Relaxed structures from a DFT study of As substituting for Si at the Σ7 (321)[-111] symmetric tilt grain boundary in diamond-cubic Si

They can include metastable forms and reference structures, such as a clean host or a free molecule. Learned potentials proposed many of the starting structures, and made any amorphous part.

A periodic cell (AsSi251, net moment 1 μB), relaxed in r2SCAN:
252
Lattice="12.5729 -5.8805 0 3.1432 11.7609 0 0 0 30.6674" pbc="T T T"
Si 6.679 -1.769 0.158
Si 3.535 4.111 0.159
Si 12.966 4.11 0.161
Si 5.883 0.257 0.956
Si 2.739 6.137 0.957
Si 12.169 6.137 0.957
Si 3.561 0.432 1.093
Si 12.99 0.432 1.095
Si 9.847 6.313 1.093
Si 13.014 -3.33 1.237
Si 9.871 2.551 1.237
Si 6.727 8.432 1.236
Si 2.777 2.528 1.689
Si 12.207 2.528 1.692
Si 9.064 8.41 1.689
Si 9.795 -1.37 2.042
Si 6.651 4.511 2.041
Si 3.509 10.392 2.042
Si 12.127 -1.376 2.214
Si 8.983 4.505 2.212
Si 5.841 10.386 2.213
Si 12.258 -5.071 2.738
Si 9.116 0.809 2.737
Si 5.971 6.69 2.737
Si 6.79 0.828 2.991
Si 3.646 6.708 2.992
Si 13.075 6.707 2.993
Si 9.049 -2.959 3.621
Si 5.905 2.922 3.619
Si 2.762 8.802 3.621
Si 6.701 -2.927 3.812
Si 3.558 2.953 3.812
Si 12.988 2.952 3.816
Si 3.562 -0.878 4.374
Si 12.989 -0.881 4.375
Si 5.933 -0.818 4.445
Si 9.846 5.001 4.373
Si 2.787 5.06 4.445
Si 12.216 5.061 4.446
Si 0.438 1.229 5.001
Si 9.87 1.228 5.001
Si 6.724 7.111 5.001
Si 2.777 1.213 5.159
Si 12.209 1.21 5.164
Si 9.063 7.093 5.157
Si 12.224 -2.568 5.812
Si 9.864 -2.524 5.79
Si 9.08 3.312 5.807
Si 6.72 3.357 5.787
Si 3.578 9.239 5.789
Si 5.938 9.196 5.808
Si 9.079 -0.43 6.519
Si 5.93 5.45 6.515
Si 15.359 5.45 6.516
Si 6.719 -0.404 6.604
Si 3.571 5.474 6.604
Si 13 5.474 6.606
Si 9.067 -4.176 7.277
Si 13.003 1.648 7.337
Si 3.57 1.653 7.332
Si 5.925 1.705 7.275
Si 9.855 7.533 7.329
Si 2.785 7.584 7.276
Si 5.932 -2.104 8.024
Si 13.007 -2.143 8
Si 9.863 3.739 7.993
Si 2.787 3.775 8.029
Si 12.217 3.77 8.027
Si 6.721 9.625 7.994
Si 0.425 -0.033 8.729
Si 9.871 -0.032 8.731
Si 6.718 5.85 8.725
Si 12.233 -0.055 8.774
Si 2.786 -0.048 8.761
Si 9.077 5.827 8.754
Si 9.848 -3.75 9.448
Si 12.206 -3.822 9.438
Si 6.712 2.133 9.444
Si 9.071 2.059 9.433
Si 5.933 7.945 9.432
Si 3.575 8.014 9.445
Si 6.721 -1.66 10.196
Si 9.063 -1.671 10.248
Si 3.573 4.215 10.207
Si 5.92 4.207 10.246
Si 12.995 4.204 10.207
Si 2.771 10.08 10.246
Si 3.582 0.374 10.94
Si 5.941 0.474 10.901
Si 9.871 6.246 10.932
Si 12.228 6.344 10.906
Si 2.818 6.358 10.914
Si 13.029 0.359 10.962
Si 12.973 -3.417 11.616
Si 2.768 2.483 11.578
Si 9.844 2.463 11.606
Si 12.215 2.465 11.59
Si 6.735 8.365 11.59
Si 9.095 8.363 11.574
Si 9.024 4.542 12.348
Si 5.878 10.426 12.344
Si 12.148 -1.344 12.365
Si 9.822 -1.26 12.486
Si 6.698 4.622 12.476
Si 3.551 10.496 12.471
Si 3.701 6.903 13.047
Si 6.712 0.945 13.084
Si 13.013 6.805 13.086
Si 12.223 -5.031 13.171
Si 9.076 0.872 13.175
Si 6.022 6.769 13.163
Si 6.855 -2.99 13.683
Si 3.666 2.891 13.691
Si 13.142 2.874 13.688
Si 9.139 -2.898 14.063
Si 5.959 3.007 14.059
As 2.689 5.014 14.097
Si 2.854 8.881 14.063
Si 5.906 -0.934 14.178
Si 12.196 4.933 14.186
Si 12.904 -1.742 14.522
Si 3.638 -1.646 14.456
Si 9.924 4.226 14.46
Si 12.954 -4.012 15.193
Si 9.862 1.923 15.168
Si 6.74 7.817 15.172
Si 2.7 1.784 15.497
Si 12.171 1.767 15.487
Si 9.043 7.665 15.49
Si 12.936 -0.271 16.292
Si 3.54 -0.24 16.282
Si 9.826 5.632 16.286
Si 5.862 -0.422 16.422
Si 2.682 5.433 16.404
Si 12.146 5.449 16.427
Si 8.989 -2.544 16.569
Si 5.838 3.341 16.567
Si 2.695 9.224 16.569
Si 6.653 -2.516 17.022
Si 3.502 3.354 17.013
Si 12.932 3.351 17.019
Si 12.183 -4.54 17.403
Si 9.059 1.377 17.374
Si 5.911 7.251 17.363
Si 6.727 1.385 17.541
Si 3.576 7.252 17.504
Si 9.857 -4.504 17.554
Si 9.736 -0.803 18.071
Si 6.594 5.079 18.07
Si 3.453 10.941 18.093
Si 2.637 -0.819 18.319
Si 12.058 -0.829 18.34
Si 8.921 5.06 18.322
Si 6.659 8.845 18.943
Si 12.942 -2.927 18.954
Si 9.806 2.966 18.952
Si 2.717 2.938 19.141
Si 12.154 2.93 19.145
Si 9.008 8.813 19.141
Si 5.867 0.889 19.703
Si 2.722 6.757 19.684
Si 12.145 6.763 19.713
Si 3.496 0.829 19.77
Si 12.925 0.822 19.781
Si 9.776 6.705 19.779
Si 8.985 -1.223 20.334
Si 15.276 4.646 20.347
Si 5.845 4.658 20.334
Si 6.645 -1.206 20.488
Si 3.505 4.675 20.487
Si 12.935 4.671 20.491
Si 12.135 -3.354 21.126
Si 9.774 -3.307 21.141
Si 8.995 2.531 21.122
Si 6.634 2.574 21.14
Si 3.492 8.442 21.132
Si 5.853 8.411 21.116
Si 9.783 0.437 21.849
Si 6.639 6.319 21.849
Si 0.355 0.434 21.853
Si 2.715 0.417 21.932
Si 12.143 0.411 21.941
Si 8.997 6.294 21.939
Si 12.933 -1.699 22.611
Si 9.79 4.184 22.611
Si 6.647 10.066 22.604
Si 5.859 -1.642 22.661
Si 2.716 4.237 22.661
Si 12.146 4.236 22.664
Si 8.995 -3.731 23.328
Si 5.853 2.15 23.327
Si 2.71 8.021 23.321
Si 3.499 2.116 23.358
Si 12.928 2.114 23.361
Si 9.783 7.997 23.36
Si 9.001 0.043 24.063
Si 6.64 0.062 24.09
Si 3.496 5.939 24.092
Si 5.857 5.924 24.063
Si 12.927 5.942 24.09
Si 15.288 5.922 24.065
Si 9.79 -2.052 24.768
Si 12.149 -2.123 24.783
Si 6.647 3.829 24.767
Si 9.006 3.758 24.782
Si 5.863 9.64 24.777
Si 3.503 9.705 24.761
Si 2.722 1.682 25.54
Si 12.151 1.68 25.543
Si 9.008 7.563 25.541
Si 12.945 -4.196 25.589
Si 9.802 1.686 25.588
Si 6.658 7.568 25.586
Si 3.485 -0.459 26.238
Si 12.914 -0.46 26.241
Si 9.772 5.422 26.24
Si 5.844 -0.356 26.267
Si 2.7 5.522 26.27
Si 12.13 5.524 26.268
Si 6.647 -2.459 26.921
Si 9.017 -2.456 26.941
Si 3.504 3.42 26.922
Si 5.874 3.425 26.94
Si 12.934 3.421 26.922
Si 2.732 9.303 26.937
Si 9.839 -4.537 27.683
Si 6.696 1.344 27.682
Si 3.552 7.223 27.683
Si 12.165 -4.609 27.819
Si 9.021 1.272 27.819
Si 5.878 7.153 27.817
Si 2.695 -0.921 28.418
Si 12.124 -0.921 28.421
Si 8.982 4.96 28.42
Si 9.766 -0.855 28.51
Si 6.623 5.026 28.508
Si 3.48 10.905 28.507
Si 2.577 3.003 29.021
Si 12.007 3.004 29.022
Si 8.864 8.885 29.02
Si 12.867 -2.974 29.394
Si 9.724 2.908 29.394
Si 6.58 8.788 29.392
Si 3.521 0.947 29.517
Si 12.951 0.948 29.519
Si 9.808 6.829 29.518
Si 5.792 1.66 29.794
Si 2.648 7.54 29.794
Si 12.078 7.54 29.795
Si 8.987 -1.916 30.504
Si 5.844 3.965 30.502
Si 2.701 9.845 30.502

A periodic cell (Si252), relaxed in r2SCAN:
252
Lattice="12.5729 -5.8805 0 3.1432 11.7609 0 0 0 30.6674" pbc="T T T"
Si 6.675 -1.772 0.158
Si 3.532 4.108 0.158
Si 12.961 4.108 0.158
Si 5.877 0.254 0.955
Si 2.734 6.134 0.955
Si 12.163 6.134 0.955
Si 3.555 0.429 1.091
Si 12.985 0.429 1.091
Si 9.842 6.31 1.091
Si 13.009 -3.333 1.234
Si 9.865 2.548 1.234
Si 6.722 8.428 1.234
Si 2.772 2.526 1.687
Si 12.202 2.526 1.687
Si 9.058 8.406 1.687
Si 9.789 -1.374 2.04
Si 6.645 4.506 2.04
Si 3.502 10.387 2.04
Si 12.121 -1.38 2.21
Si 8.978 4.501 2.21
Si 5.835 10.381 2.21
Si 12.251 -5.076 2.735
Si 9.108 0.805 2.735
Si 5.965 6.685 2.735
Si 6.782 0.822 2.991
Si 3.639 6.703 2.991
Si 13.069 6.703 2.991
Si 9.041 -2.964 3.619
Si 5.898 2.917 3.619
Si 2.755 8.797 3.619
Si 6.694 -2.932 3.811
Si 3.551 2.948 3.811
Si 12.98 2.948 3.811
Si 3.552 -0.886 4.372
Si 12.982 -0.886 4.372
Si 5.923 -0.824 4.444
Si 9.839 4.995 4.372
Si 2.78 5.056 4.444
Si 12.209 5.056 4.444
Si 0.43 1.222 4.999
Si 9.86 1.222 4.999
Si 6.717 7.103 4.999
Si 2.77 1.206 5.156
Si 12.199 1.206 5.156
Si 9.056 7.086 5.156
Si 12.216 -2.574 5.806
Si 9.855 -2.53 5.788
Si 9.072 3.306 5.806
Si 6.711 3.35 5.788
Si 3.568 9.231 5.788
Si 5.929 9.187 5.806
Si 9.066 -0.437 6.515
Si 5.922 5.443 6.515
Si 15.352 5.443 6.516
Si 6.706 -0.413 6.604
Si 3.563 5.467 6.604
Si 12.993 5.467 6.604
Si 9.06 -4.184 7.276
Si 3.561 1.643 7.328
Si 12.991 1.643 7.328
Si 5.917 1.697 7.276
Si 9.847 7.524 7.328
Si 2.774 7.577 7.276
Si 5.923 -2.116 8.026
Si 12.999 -2.15 7.992
Si 9.855 3.731 7.992
Si 2.78 3.765 8.026
Si 12.21 3.765 8.026
Si 6.712 9.611 7.992
Si 0.421 -0.043 8.729
Si 9.85 -0.043 8.728
Si 6.707 5.838 8.728
Si 2.782 -0.062 8.756
Si 12.212 -0.062 8.756
Si 9.069 5.818 8.756
Si 9.847 -3.758 9.446
Si 12.205 -3.828 9.433
Si 6.703 2.123 9.446
Si 9.062 2.052 9.433
Si 5.919 7.933 9.433
Si 3.56 8.003 9.446
Si 6.702 -1.681 10.206
Si 3.559 4.2 10.207
Si 12.989 4.2 10.206
Si 9.052 -1.685 10.253
Si 5.909 4.195 10.253
Si 2.765 10.075 10.253
Si 3.581 0.357 10.933
Si 13.01 0.357 10.933
Si 5.94 0.46 10.905
Si 9.867 6.238 10.933
Si 2.796 6.341 10.905
Si 12.226 6.341 10.905
Si 12.98 -3.423 11.606
Si 2.778 2.46 11.587
Si 9.837 2.457 11.606
Si 12.208 2.46 11.586
Si 6.694 8.338 11.606
Si 9.065 8.34 11.586
Si 12.16 -1.343 12.349
Si 9.017 4.538 12.348
Si 5.874 10.419 12.348
Si 9.834 -1.27 12.483
Si 6.691 4.611 12.483
Si 3.548 10.491 12.483
Si 6.731 0.923 13.085
Si 3.588 6.804 13.085
Si 13.018 6.803 13.085
Si 12.233 -5.024 13.175
Si 9.09 0.856 13.175
Si 5.947 6.737 13.175
Si 6.85 -3.002 13.684
Si 3.707 2.879 13.685
Si 13.137 2.879 13.684
Si 9.133 -2.905 14.057
Si 5.99 2.976 14.057
Si 2.847 8.856 14.058
Si 5.906 -0.946 14.182
Si 2.763 4.935 14.182
Si 12.193 4.935 14.182
Si 3.636 -1.657 14.459
Si 13.066 -1.657 14.46
Si 9.922 4.223 14.46
Si 13.015 -3.962 15.167
Si 9.872 1.919 15.168
Si 6.729 7.8 15.168
Si 2.751 1.773 15.491
Si 12.181 1.773 15.49
Si 9.038 7.654 15.491
Si 3.549 -0.253 16.289
Si 12.979 -0.252 16.288
Si 9.836 5.628 16.288
Si 5.871 -0.428 16.425
Si 2.728 5.453 16.424
Si 12.157 5.452 16.425
Si 8.99 -2.547 16.568
Si 5.847 3.334 16.568
Si 2.704 9.214 16.568
Si 6.654 -2.525 17.021
Si 3.511 3.356 17.021
Si 12.94 3.356 17.02
Si 12.211 -4.505 17.374
Si 9.067 1.375 17.374
Si 5.924 7.255 17.374
Si 9.878 -4.5 17.544
Si 6.735 1.381 17.543
Si 3.592 7.261 17.544
Si 9.747 -0.803 18.069
Si 6.604 5.077 18.068
Si 3.461 10.958 18.069
Si 2.644 -0.821 18.325
Si 12.073 -0.821 18.325
Si 8.93 5.059 18.325
Si 12.958 -2.915 18.952
Si 9.814 2.965 18.953
Si 6.671 8.845 18.953
Si 2.732 2.933 19.145
Si 12.162 2.933 19.145
Si 9.018 8.814 19.145
Si 5.874 0.887 19.705
Si 2.731 6.767 19.705
Si 12.16 6.767 19.705
Si 3.503 0.826 19.778
Si 12.933 0.826 19.778
Si 9.79 6.706 19.778
Si 8.996 -1.221 20.332
Si 5.853 4.659 20.332
Si 15.282 4.659 20.333
Si 6.656 -1.205 20.49
Si 3.513 4.676 20.49
Si 12.943 4.676 20.489
Si 9.784 -3.305 21.139
Si 12.145 -3.349 21.121
Si 9.001 2.531 21.122
Si 6.64 2.575 21.139
Si 5.858 8.412 21.122
Si 3.497 8.456 21.139
Si 0.36 0.439 21.849
Si 9.79 0.439 21.849
Si 6.647 6.319 21.849
Si 2.72 0.414 21.937
Si 12.149 0.414 21.938
Si 9.006 6.295 21.937
Si 12.939 -1.696 22.61
Si 9.796 4.185 22.61
Si 6.652 10.066 22.61
Si 5.865 -1.642 22.662
Si 2.722 4.238 22.662
Si 12.152 4.238 22.662
Si 9.001 -3.73 23.326
Si 5.857 2.151 23.326
Si 2.714 8.031 23.326
Si 3.503 2.117 23.36
Si 12.932 2.117 23.36
Si 9.789 7.997 23.36
Si 9.005 0.043 24.062
Si 6.644 0.063 24.089
Si 3.501 5.944 24.089
Si 5.862 5.924 24.062
Si 12.93 5.944 24.089
Si 15.292 5.924 24.062
Si 9.793 -2.051 24.767
Si 12.152 -2.122 24.78
Si 6.65 3.829 24.767
Si 9.009 3.759 24.78
Si 5.866 9.639 24.78
Si 3.507 9.71 24.767
Si 2.724 1.682 25.54
Si 12.154 1.682 25.54
Si 9.011 7.562 25.54
Si 12.947 -4.194 25.587
Si 9.804 1.686 25.587
Si 6.661 7.567 25.587
Si 3.487 -0.459 26.239
Si 12.916 -0.459 26.239
Si 9.773 5.422 26.239
Si 5.845 -0.356 26.267
Si 2.702 5.524 26.267
Si 12.132 5.524 26.267
Si 6.648 -2.459 26.92
Si 9.019 -2.456 26.94
Si 3.505 3.422 26.92
Si 5.875 3.424 26.94
Si 12.934 3.422 26.92
Si 2.732 9.305 26.94
Si 9.839 -4.537 27.682
Si 6.696 1.343 27.682
Si 3.553 7.224 27.682
Si 12.165 -4.61 27.817
Si 9.021 1.271 27.817
Si 5.878 7.151 27.817
Si 2.695 -0.922 28.418
Si 12.124 -0.922 28.418
Si 8.981 4.959 28.419
Si 9.766 -0.855 28.509
Si 6.623 5.025 28.509
Si 3.479 10.906 28.509
Si 2.576 3.003 29.018
Si 12.005 3.003 29.018
Si 8.862 8.883 29.018
Si 12.865 -2.974 29.392
Si 9.722 2.906 29.391
Si 6.579 8.787 29.391
Si 3.52 0.947 29.516
Si 12.95 0.947 29.516
Si 9.806 6.828 29.516
Si 5.79 1.658 29.793
Si 2.647 7.538 29.793
Si 12.077 7.539 29.793
Si 8.984 -1.918 30.502
Si 5.841 3.962 30.502
Si 2.698 9.843 30.502
